Relaxed structures from a DFT study of a regular Ga-O bond near the interface of amorphous HfO2 on amorphous InGa3Zn2O8

They can include metastable forms and reference structures, such as a clean host or a free molecule. Learned potentials proposed many of the starting structures, and made any amorphous part.

A reaction's end (Ga30H2Hf40In10O160Zn20), relaxed in r2SCAN:
262
Lattice="11 0 0 0 11 0 0 0 25.96" pbc="T T T"
O 6.292 8.383 0.001
Ga 0.858 4.85 0.187
O 0.626 1.329 0.365
Ga 1.806 9.351 0.542
O 4.512 5.74 0.72
O 4.269 10.983 0.653
O 0.545 8.031 0.8
O 10.259 5.826 0.943
O 3.444 8.453 0.903
Zn 4.759 1.882 0.986
In 9.734 2.432 1.089
O 7.676 9.966 1.323
Zn 7.271 0.854 1.719
O 1.823 5.499 1.675
O 7.169 5.856 1.705
Zn 7.069 7.964 1.786
In 9.769 9.82 1.821
O 1.023 10.356 1.922
Ga 1.389 1.28 2.127
O 6.215 2.604 2.131
Zn 5.712 4.56 2.084
Ga 4.486 9.764 2.088
O 3.144 2.012 2.173
Ga 0.494 6.763 2.265
O 9.028 7.779 2.314
O 0.579 3.021 2.374
O 9.328 0.859 2.471
O 8.878 3.71 2.54
Ga 8.883 5.593 2.522
In 3.455 6.756 2.453
Zn 2.62 3.828 2.688
O 5.219 8.066 2.847
O 5.747 0.044 2.983
O 1.69 7.845 3.152
O 4.233 4.885 3.359
O 3.32 10.145 3.468
Zn 7.56 2.832 3.625
O 10.575 5.778 3.55
Zn 4.028 0.988 3.702
Ga 1.476 9.65 3.729
Ga 0.157 4.052 3.887
O 10.297 9.633 3.961
O 1.159 0.734 4.061
O 8.157 6.041 4.276
In 10.072 0.765 4.518
O 1.893 4.263 4.545
In 9.058 7.939 4.474
Ga 6.721 10.628 4.468
Ga 5.441 7.856 4.7
O 7.091 8.864 4.669
O 7.999 0.955 4.924
O 3.462 6.886 4.852
O 10.227 2.925 5.008
O 6.585 3.536 5.074
Ga 3.463 5.034 5.149
O 3.664 1.934 5.271
Ga 7.201 5.164 5.534
O 1.598 9.31 5.592
O 5.866 6.397 5.697
O 5.847 0.211 5.98
In 1.895 1.181 6.027
Ga 2.753 8.019 6.099
Zn 5.057 2.859 6.154
O 4.571 8.671 6.33
O 9.738 7.887 6.423
O 10.816 0.285 6.586
Ga 7.434 1.083 6.759
Ga 10.449 3.365 6.778
O 4.062 4.483 6.815
Zn 0.024 9.273 6.755
Ga 4.722 10.35 7.131
O 10.54 5.131 7.157
O 1.064 2.631 7.29
O 7.916 5.17 7.26
Zn 5.673 7.218 7.392
O 3.005 10.965 7.409
O 6.309 2.311 7.563
O 9.094 2.299 7.562
Ga 9.107 6.592 7.569
O 2.033 7.418 7.679
O 8.303 10.737 7.747
Ga 9.9 0.608 8.222
Zn 0.902 5.87 8.194
O 7.4 7.657 8.183
O 5.779 10.414 8.621
In 7.705 3.583 8.667
Ga 4.182 4.601 8.734
O 0.369 9.737 8.739
O 4.527 6.6 8.832
Ga 7.431 9.409 8.847
Ga 2.168 10.277 8.924
Zn 1.756 2.596 9.006
O 3.755 2.81 9.142
O 10.206 6.833 9.107
Zn 5.475 1.502 9.18
Ga 2.861 7.362 9.406
O 2.343 5.412 9.523
O 3.507 9.156 9.519
O 5.977 4.549 9.56
O 1.972 0.752 9.969
O 9.909 0.998 10.051
O 7.213 1.978 10.053
Ga 10.68 8.597 10.133
O 8.875 9.409 10.13
In 6.222 6.579 10.17
O 8.886 4.17 10.441
O 6.38 8.776 10.482
O 1.46 7.83 10.604
O 1.063 3.117 10.725
Ga 9.566 5.935 10.657
Ga 4.858 9.869 10.672
O 4.872 0.695 10.823
Ga 8.296 0.819 11.016
Zn 0.502 0.472 11.142
O 8.017 6.756 11.109
In 3.325 1.972 11.209
Ga 1.802 4.769 11.301
H 10.024 7.698 11.365
Zn 7.181 3.414 11.481
O 3.489 4.02 11.657
O 0.011 5.368 11.694
Ga 7.932 8.694 11.66
O 4.992 6.681 11.864
In 10.198 3.151 11.967
O 0.311 9.682 11.96
O 7.676 10.584 12.254
O 4.477 9.356 12.394
O 8.284 2.047 12.486
Ga 4.654 5.059 12.532
Ga 1.385 8.112 12.472
H 10.152 7.595 12.714
O 10.923 1.323 12.806
O 2.785 0.964 12.948
O 6.203 4.132 12.881
O 2.188 6.356 12.892
Zn 5.684 8.048 13.167
O 1.307 3.729 13.332
O 7.631 8.059 13.381
O 10.767 7.519 13.478
Zn 10.421 10.406 13.493
Zn 3.504 10.277 13.663
O 9.715 4.246 13.757
Hf 0.342 5.49 13.86
Hf 7.398 0.774 14.067
Hf 1.474 1.929 14.096
O 2.183 8.649 14.137
O 4.364 5.219 14.411
O 5.691 2.035 14.661
Zn 8.409 6.859 14.682
O 8.953 10.683 14.722
Hf 3.231 6.911 14.76
Hf 5.893 4.034 14.961
O 4.972 7.934 14.98
O 0.603 10.945 15.107
O 8.39 2.135 15.329
O 6.125 10.624 15.276
O 7.495 5.13 15.391
O 1.703 5.641 15.402
O 2.903 2.377 15.53
O 0.143 2.408 15.637
O 10.128 5.929 15.575
O 3.366 10.569 15.571
Hf 9.317 3.974 15.805
Hf 9.907 0.87 16.098
Hf 4.598 1.048 16.105
Hf 1.591 9.498 16.154
O 7.838 7.763 16.298
Hf 6.135 8.899 16.476
O 2.686 7.679 16.629
O 10.997 8.147 16.702
O 5.55 3.986 16.952
O 0.012 4.179 17.13
Hf 0.72 6.267 17.093
Hf 1.819 3.051 17.158
O 10.137 10.417 17.496
O 5.944 1.237 17.601
O 8.47 4.354 17.622
O 5.421 7.215 17.576
Hf 9.147 8.52 17.743
Hf 6.882 5.721 17.774
O 9.495 1.889 17.869
O 3.522 1.978 17.91
O 7.522 9.762 17.869
O 2.194 10.103 17.899
O 2.231 4.867 18.041
O 4.963 9.735 17.996
O 1.042 1.758 18.468
Hf 3.665 8.119 18.465
O 8.24 6.897 18.736
Hf 5.315 2.915 18.761
Hf 10.025 3.698 18.912
O 10.748 5.822 18.911
O 1.639 7.553 18.997
Hf 10.069 0.455 19.241
Hf 6.407 10.977 19.223
Hf 2.689 0.539 19.308
O 6.058 4.865 19.361
O 10.129 8.495 19.543
O 3.814 6.518 19.721
O 6.928 2.151 19.776
Hf 1.771 5.658 19.934
O 4.639 0.955 19.99
O 3.234 9.466 20.118
O 8.363 10.846 20.125
O 8.81 4.569 20.233
O 0.775 10.839 20.17
O 0.717 3.917 20.288
O 4.243 3.47 20.421
O 9.853 2.123 20.452
Hf 9.461 6.536 20.454
Hf 0.963 8.818 20.534
O 6.147 9.777 20.942
O 2.365 1.666 21.099
Hf 4.74 5.351 21.176
Hf 7.622 3.269 21.299
O 0.406 6.826 21.276
O 8.068 7.721 21.336
Hf 0.551 2.318 21.533
O 2.643 5.584 21.755
Hf 8.105 9.662 21.817
Hf 4.369 9.066 21.87
O 10.284 9.51 21.933
Hf 4.219 2.031 21.983
O 6.638 4.918 21.961
O 5.304 7.202 22.023
O 2.282 8.452 22.163
O 6.235 2.146 22.494
O 9.134 5.713 22.453
O 4.215 10.984 22.514
O 8.706 2.822 22.946
O 4.247 3.983 22.895
Hf 7.237 6.692 22.943
O 0.467 3.5 23.12
Hf 1.624 6.772 23.082
O 0.434 0.948 23.215
O 7.209 8.721 23.499
O 8.675 10.778 23.502
Hf 10.67 10.167 23.754
Hf 9.639 4.404 23.886
O 3.159 1.728 24.013
O 0.299 8.206 23.957
O 4.28 8.938 24.013
Hf 7.099 2.2 24.408
O 3.102 6.369 24.4
O 0.306 5.797 24.514
O 5.793 5.966 24.454
Hf 3.911 10.876 24.552
O 6.059 0.315 24.681
Hf 1.262 2.193 24.659
O 8.479 6.55 24.719
Hf 4.138 4.485 24.784
O 1.905 10.287 24.937
O 8.015 3.928 25.066
Hf 7.489 9.97 25.157
O 5.413 2.999 25.398
Hf 10.179 7.363 25.4
Hf 4.633 7.461 25.352
O 10.664 3.496 25.521
O 2.323 3.832 25.466
O 9.597 9.42 25.519
Zn 7.185 5.486 25.808
O 8.201 1.272 25.88

A reaction's end (Ga30H2Hf40In10O160Zn20), relaxed in r2SCAN:
262
Lattice="11 0 0 0 11 0 0 0 25.96" pbc="T T T"
O 6.253 8.401 0.012
Ga 0.862 4.835 0.183
O 0.634 1.332 0.39
Ga 1.798 9.364 0.553
O 4.505 5.735 0.743
O 4.271 10.988 0.664
O 10.27 5.833 0.941
O 0.469 8.105 0.85
O 3.427 8.453 0.912
Zn 4.773 1.884 0.987
In 9.745 2.439 1.098
O 7.702 9.961 1.302
Zn 7.29 0.851 1.696
O 1.823 5.518 1.665
O 7.171 5.855 1.702
Zn 7.07 7.97 1.773
In 9.792 9.801 1.809
O 1.059 10.379 1.949
Ga 1.413 1.299 2.135
O 6.222 2.622 2.137
Zn 5.7 4.572 2.073
Ga 4.494 9.772 2.09
O 3.164 2.033 2.182
Ga 0.503 6.781 2.263
O 9.008 7.776 2.335
O 0.595 3.044 2.38
O 9.343 0.853 2.462
Ga 8.886 5.62 2.526
In 3.462 6.764 2.465
O 8.904 3.73 2.556
Zn 2.626 3.846 2.7
O 5.225 8.079 2.854
O 5.772 0.06 2.965
O 1.709 7.857 3.153
O 4.233 4.9 3.379
O 3.354 10.165 3.494
Zn 7.55 2.872 3.619
O 10.583 5.811 3.556
Zn 4.061 1.014 3.707
Ga 1.51 9.666 3.731
Ga 0.152 4.08 3.878
O 10.303 9.642 3.972
O 1.174 0.77 4.067
O 8.168 6.055 4.288
In 10.084 0.798 4.492
In 9.052 7.957 4.485
Ga 6.746 10.66 4.453
O 1.885 4.277 4.566
Ga 5.442 7.892 4.708
O 7.094 8.896 4.691
O 8.017 0.989 4.918
O 3.462 6.901 4.873
O 10.234 2.973 5.026
O 6.602 3.564 5.096
Ga 3.455 5.053 5.165
O 3.68 1.999 5.255
Ga 7.204 5.199 5.547
O 1.611 9.326 5.59
O 5.883 6.446 5.716
O 5.856 0.265 5.947
In 1.897 1.284 6.009
Ga 2.746 8.03 6.116
Zn 5.056 2.92 6.169
O 4.561 8.705 6.329
O 10.81 0.347 6.546
O 9.726 7.922 6.451
Ga 7.445 1.134 6.744
Zn 0.005 9.338 6.675
Ga 10.429 3.419 6.793
O 4.066 4.544 6.844
Ga 4.725 10.401 7.082
O 1.042 2.679 7.314
O 7.925 5.21 7.271
O 10.52 5.168 7.28
O 3.021 0.044 7.379
Zn 5.634 7.244 7.41
O 6.305 2.34 7.564
O 9.078 2.337 7.563
Ga 9.107 6.636 7.612
O 2.021 7.441 7.699
O 8.306 10.782 7.759
Ga 9.921 0.652 8.197
O 7.389 7.67 8.213
Zn 0.92 5.888 8.263
O 5.767 10.428 8.579
In 7.676 3.628 8.671
O 0.382 9.845 8.651
Ga 4.191 4.678 8.784
Ga 7.428 9.448 8.823
O 4.53 6.676 8.889
Ga 2.187 10.365 8.883
Zn 1.757 2.679 9.02
O 3.76 2.873 9.129
Zn 5.464 1.53 9.157
O 10.198 6.926 9.198
Ga 2.829 7.408 9.436
O 5.998 4.645 9.577
O 2.35 5.479 9.589
O 3.446 9.195 9.551
O 1.946 0.795 9.971
O 9.922 1.043 10.032
Ga 10.703 8.717 10.003
O 7.168 2.069 10.074
O 8.931 9.393 10.099
In 6.326 6.667 10.166
O 8.836 4.197 10.444
O 6.403 8.861 10.457
O 1.323 7.854 10.592
Ga 9.557 5.895 10.667
Ga 4.839 9.899 10.665
O 4.836 0.717 10.764
O 1.13 3.167 10.762
Ga 8.309 0.958 10.988
Zn 0.493 0.463 11.148
O 8.165 6.935 11.132
In 3.328 2.027 11.187
Ga 1.846 4.831 11.425
Zn 7.214 3.471 11.553
O 3.563 4.067 11.631
O 10.948 5.325 11.707
Ga 7.932 8.874 11.651
O 0.068 9.616 11.84
O 5.151 6.681 11.891
In 10.284 3.139 12.008
O 7.643 10.736 12.178
O 4.466 9.362 12.368
O 8.39 2.121 12.482
Ga 4.753 5.062 12.525
Ga 1.133 8.052 12.488
O 0.043 1.305 12.847
O 2.106 6.345 12.802
O 2.866 0.988 12.932
O 6.184 4.029 12.993
H 8.006 6.125 13.05
Zn 5.691 8.103 13.185
O 1.368 3.778 13.315
O 10.592 7.417 13.418
O 7.585 8.363 13.355
Zn 10.387 10.415 13.461
H 8.085 5.594 13.572
Zn 3.44 10.237 13.629
O 9.814 4.092 13.874
Hf 0.247 5.525 13.888
Hf 7.419 0.792 14.081
Hf 1.633 2.015 14.09
O 2.112 8.622 14.052
O 4.287 5.246 14.36
Zn 8.919 7.525 14.495
O 5.748 1.99 14.736
Hf 3.183 6.932 14.697
O 8.918 10.659 14.712
O 4.927 7.939 14.961
Hf 5.667 3.971 15.075
O 0.483 10.691 15.068
O 8.498 2.103 15.335
O 6.131 10.589 15.268
O 1.665 5.68 15.36
O 3.114 2.497 15.499
O 3.273 10.591 15.522
O 7.29 4.979 15.617
O 10.063 5.923 15.624
O 0.505 2.096 15.779
Hf 9.125 4.055 15.829
Hf 9.965 0.811 16.093
Hf 4.619 0.946 16.128
O 7.966 7.872 16.133
Hf 1.569 9.428 16.162
Hf 6.173 8.836 16.421
O 2.727 7.662 16.599
O 0.001 8.075 16.725
O 10.965 4.068 17.044
O 5.375 3.93 17.068
Hf 0.673 6.168 17.078
Hf 1.858 2.959 17.166
O 10.09 10.355 17.502
O 5.97 1.186 17.619
O 5.491 7.16 17.554
O 8.446 4.245 17.747
Hf 9.135 8.458 17.742
Hf 6.842 5.583 17.817
O 3.504 1.822 17.887
O 9.551 1.814 17.87
O 4.928 9.703 17.892
O 7.482 9.65 17.912
O 2.135 10.077 17.905
O 2.182 4.804 18.012
Hf 3.694 8.056 18.434
O 1.063 1.772 18.596
O 8.236 6.814 18.682
Hf 5.278 2.805 18.819
Hf 10.073 3.621 18.908
O 10.755 5.735 18.908
O 1.667 7.492 18.993
Hf 10.077 0.398 19.248
Hf 6.417 10.912 19.215
Hf 2.68 0.469 19.327
O 6.101 4.723 19.45
O 10.136 8.406 19.546
O 3.849 6.42 19.666
O 6.927 2.068 19.802
Hf 1.79 5.601 19.923
O 4.637 0.913 19.993
O 3.272 9.398 20.09
O 8.366 10.784 20.111
O 0.773 10.763 20.188
O 0.742 3.882 20.334
O 8.882 4.505 20.294
O 4.175 3.422 20.435
O 9.866 2.059 20.454
Hf 9.462 6.485 20.453
Hf 0.967 8.748 20.51
O 6.135 9.723 20.918
O 2.372 1.566 21.144
Hf 4.743 5.304 21.187
Hf 7.604 3.248 21.277
O 0.408 6.767 21.272
O 8.049 7.668 21.32
Hf 0.567 2.257 21.521
O 2.665 5.581 21.75
Hf 8.095 9.614 21.802
Hf 4.373 9.03 21.869
O 10.258 9.443 21.933
Hf 4.212 1.992 22.006
O 6.64 4.893 21.997
O 5.284 7.163 22.016
O 2.28 8.425 22.145
O 6.225 2.13 22.505
O 9.136 5.726 22.511
O 4.244 10.948 22.527
O 8.707 2.782 22.917
O 4.241 3.957 22.905
Hf 7.227 6.673 22.959
O 0.494 3.449 23.118
Hf 1.629 6.751 23.077
O 0.423 0.917 23.231
O 7.141 8.719 23.465
O 8.658 10.747 23.48
Hf 10.654 10.136 23.734
Hf 9.681 4.332 23.835
O 3.175 1.701 24.019
O 0.341 8.196 23.977
O 4.252 8.907 24.02
Hf 7.105 2.205 24.403
O 3.09 6.342 24.413
O 0.3 5.776 24.505
O 5.78 5.957 24.472
Hf 3.927 10.848 24.561
O 6.074 0.311 24.702
Hf 1.276 2.152 24.667
Hf 4.138 4.47 24.787
O 8.421 6.69 24.765
O 8.027 3.963 25.004
O 1.916 10.303 24.955
Hf 7.488 9.936 25.133
O 5.428 3.002 25.405
Hf 10.182 7.346 25.389
Hf 4.615 7.445 25.365
O 10.67 3.483 25.517
O 2.326 3.806 25.475
O 9.596 9.419 25.49
Zn 7.212 5.496 25.802
O 8.216 1.316 25.886

A reaction's end (Ga30H2Hf40In10O160Zn20), relaxed in r2SCAN:
262
Lattice="11 0 0 0 11 0 0 0 25.96" pbc="T T T"
Ga 0.852 4.834 0.188
O 0.611 1.313 0.374
Ga 1.798 9.337 0.546
O 4.502 5.726 0.724
O 4.274 10.972 0.662
O 0.529 8.025 0.809
O 10.251 5.814 0.947
O 3.437 8.442 0.905
Zn 4.752 1.872 0.987
In 9.718 2.422 1.086
O 7.664 9.958 1.319
Zn 7.259 0.841 1.718
O 1.813 5.492 1.674
O 7.159 5.843 1.697
Zn 7.061 7.951 1.774
In 9.76 9.81 1.811
O 1.018 10.345 1.927
Ga 1.378 1.272 2.129
O 6.207 2.594 2.132
Zn 5.702 4.55 2.083
Ga 4.483 9.759 2.095
O 3.136 2.004 2.177
Ga 0.484 6.752 2.268
O 9.014 7.774 2.304
O 0.569 3.014 2.373
In 3.447 6.753 2.445
O 9.316 0.848 2.468
O 8.869 3.699 2.546
Ga 8.874 5.582 2.512
Zn 2.606 3.823 2.678
O 5.215 8.061 2.845
O 5.737 0.044 3.002
O 1.682 7.833 3.156
O 4.219 4.887 3.356
O 3.314 10.136 3.475
Zn 7.546 2.817 3.628
O 10.562 5.77 3.553
Zn 4.013 0.987 3.709
Ga 1.47 9.64 3.725
Ga 0.141 4.042 3.884
O 10.281 9.622 3.958
O 1.148 0.728 4.062
O 8.136 6.042 4.253
In 10.059 0.752 4.508
O 1.879 4.25 4.539
In 9.025 7.943 4.459
Ga 6.703 10.64 4.493
Ga 5.42 7.866 4.698
O 7.071 8.875 4.689
O 7.987 0.967 4.928
O 3.455 6.893 4.859
O 10.212 2.911 5.004
O 6.55 3.535 5.063
Ga 3.439 5.04 5.133
O 3.658 1.913 5.294
Ga 7.177 5.162 5.505
O 1.584 9.311 5.589
O 5.875 6.42 5.705
O 5.855 0.222 6.022
In 1.877 1.167 6.03
Ga 2.739 8.023 6.107
Zn 5.037 2.871 6.17
O 4.55 8.689 6.323
O 9.686 7.891 6.421
O 10.795 0.268 6.572
Zn 0.01 9.251 6.741
Ga 7.449 1.117 6.77
Ga 10.422 3.338 6.774
O 4.043 4.514 6.798
O 10.595 5.114 7.111
Ga 4.711 10.363 7.148
O 7.973 5.13 7.189
O 1.03 2.603 7.302
Zn 5.635 7.234 7.386
O 2.989 10.959 7.421
Ga 9.18 6.505 7.508
O 6.309 2.328 7.579
O 9.065 2.268 7.558
O 1.979 7.444 7.682
O 8.278 10.724 7.753
Ga 9.9 0.559 8.223
Zn 0.916 5.838 8.211
O 7.362 7.571 8.275
O 5.748 10.283 8.65
In 7.717 3.636 8.676
Ga 4.171 4.682 8.711
O 0.309 9.751 8.733
O 4.47 6.688 8.832
Ga 7.431 9.372 8.801
Ga 2.117 10.301 8.926
Zn 1.738 2.652 9.005
O 3.731 2.898 9.118
O 10.177 6.802 9.08
Zn 5.424 1.708 9.207
O 5.98 4.68 9.429
Ga 2.794 7.397 9.421
O 2.341 5.453 9.55
O 3.413 9.176 9.598
O 1.887 0.776 9.95
O 9.854 1.009 10.042
In 6.22 6.658 10.124
Ga 10.627 8.549 10.123
O 8.877 9.364 10.094
O 7.106 2.234 10.161
O 9.097 4.14 10.308
O 6.439 8.776 10.518
O 1.351 7.801 10.617
Ga 4.872 9.914 10.589
O 4.777 0.734 10.689
Ga 9.649 5.938 10.71
O 1.222 3.138 10.79
Ga 8.265 1.129 11.014
Zn 0.436 0.429 11.123
In 3.258 2.013 11.2
H 9.861 7.513 11.339
Ga 1.899 4.851 11.382
O 7.851 6.05 11.395
Zn 7.461 3.791 11.62
O 3.575 4.047 11.672
O 0.054 5.291 11.745
Ga 7.91 9.132 11.667
O 5.045 6.686 11.867
O 0.123 9.628 11.892
In 10.374 3.172 12.038
H 7.801 6.687 12.176
O 7.601 10.858 12.211
O 4.66 9.473 12.365
O 8.414 2.225 12.522
Ga 4.762 5.053 12.543
Ga 1.188 8.066 12.502
O 0.034 1.306 12.828
O 2.157 6.335 12.844
O 2.878 0.961 12.949
O 6.259 4.124 13.029
O 7.724 7.994 13.064
Zn 5.718 8.068 13.131
O 1.332 3.702 13.412
Zn 10.44 10.441 13.487
O 10.738 7.453 13.562
Zn 3.541 10.244 13.616
O 9.738 4.247 13.833
Hf 0.326 5.521 13.91
O 2.211 8.661 14.028
Hf 7.427 0.923 14.117
Hf 1.61 1.917 14.138
O 4.31 5.255 14.388
Zn 9.068 7.593 14.532
Hf 3.231 6.955 14.707
O 8.938 10.731 14.682
O 5.745 2.062 14.754
O 5.011 7.955 14.924
Hf 5.746 4.055 15.078
O 0.556 10.796 15.073
O 6.178 10.65 15.273
O 8.497 2.184 15.363
O 1.723 5.705 15.404
O 3.073 2.459 15.53
O 3.349 10.594 15.523
O 7.33 5.117 15.629
O 10.114 5.983 15.662
O 0.448 2.168 15.804
Hf 9.147 4.154 15.82
O 8.02 8.044 16.04
Hf 9.957 0.865 16.116
Hf 4.616 1.009 16.14
Hf 1.624 9.476 16.151
Hf 6.186 8.897 16.424
O 2.784 7.721 16.597
O 0.047 8.14 16.718
O 5.423 3.957 17.069
O 10.976 4.125 17.061
Hf 0.709 6.225 17.1
Hf 1.848 3 17.175
O 5.522 7.192 17.541
O 10.092 10.4 17.505
O 5.967 1.208 17.634
O 8.446 4.264 17.733
Hf 9.159 8.505 17.731
Hf 6.846 5.604 17.837
O 9.536 1.837 17.897
O 3.511 1.878 17.913
O 4.947 9.723 17.924
O 7.49 9.668 17.937
O 2.146 10.147 17.888
O 2.203 4.834 18.032
Hf 3.722 8.074 18.446
O 1.056 1.813 18.6
O 8.262 6.852 18.633
Hf 5.285 2.835 18.831
Hf 10.07 3.648 18.904
O 10.767 5.77 18.912
O 1.681 7.515 18.976
Hf 6.414 10.935 19.236
Hf 10.073 0.421 19.268
Hf 2.676 0.514 19.337
O 6.092 4.754 19.465
O 10.152 8.447 19.537
O 3.865 6.453 19.684
O 6.927 2.087 19.812
Hf 1.794 5.624 19.932
O 4.634 0.933 20.009
O 3.258 9.418 20.091
O 8.364 10.809 20.131
O 0.78 10.787 20.184
O 0.73 3.917 20.342
O 8.86 4.535 20.263
O 4.177 3.442 20.444
Hf 9.475 6.506 20.44
O 9.854 2.09 20.472
Hf 0.983 8.773 20.509
O 6.139 9.743 20.944
O 2.36 1.609 21.151
Hf 4.747 5.316 21.204
Hf 7.625 3.257 21.288
O 0.416 6.799 21.264
O 8.051 7.682 21.3
Hf 0.555 2.302 21.541
O 2.665 5.597 21.756
Hf 8.108 9.623 21.813
Hf 4.367 9.041 21.871
O 10.267 9.473 21.932
Hf 4.208 2.007 22.014
O 6.646 4.893 22.004
O 5.3 7.179 22.023
O 2.281 8.439 22.157
O 6.226 2.136 22.503
O 9.153 5.722 22.464
O 4.216 10.957 22.524
O 8.701 2.813 22.945
O 4.239 3.967 22.911
Hf 7.246 6.672 22.943
O 0.47 3.479 23.137
Hf 1.623 6.761 23.084
O 0.422 0.93 23.23
O 7.213 8.697 23.493
O 8.666 10.759 23.494
Hf 10.657 10.148 23.744
Hf 9.643 4.385 23.881
O 3.16 1.707 24.028
O 0.304 8.193 23.962
O 4.274 8.914 24.015
Hf 7.096 2.191 24.404
O 3.093 6.353 24.407
O 0.306 5.784 24.519
O 5.787 5.953 24.46
Hf 3.911 10.851 24.559
O 6.055 0.301 24.681
Hf 1.257 2.17 24.669
O 8.472 6.541 24.727
Hf 4.131 4.471 24.8
O 1.907 10.276 24.946
O 8.021 3.911 25.071
Hf 7.484 9.957 25.151
O 5.413 2.99 25.404
Hf 10.175 7.348 25.399
Hf 4.63 7.444 25.352
O 10.661 3.483 25.525
O 2.32 3.809 25.483
O 9.591 9.406 25.515
Zn 7.181 5.466 25.802
O 8.195 1.257 25.878
O 6.285 8.374 25.954
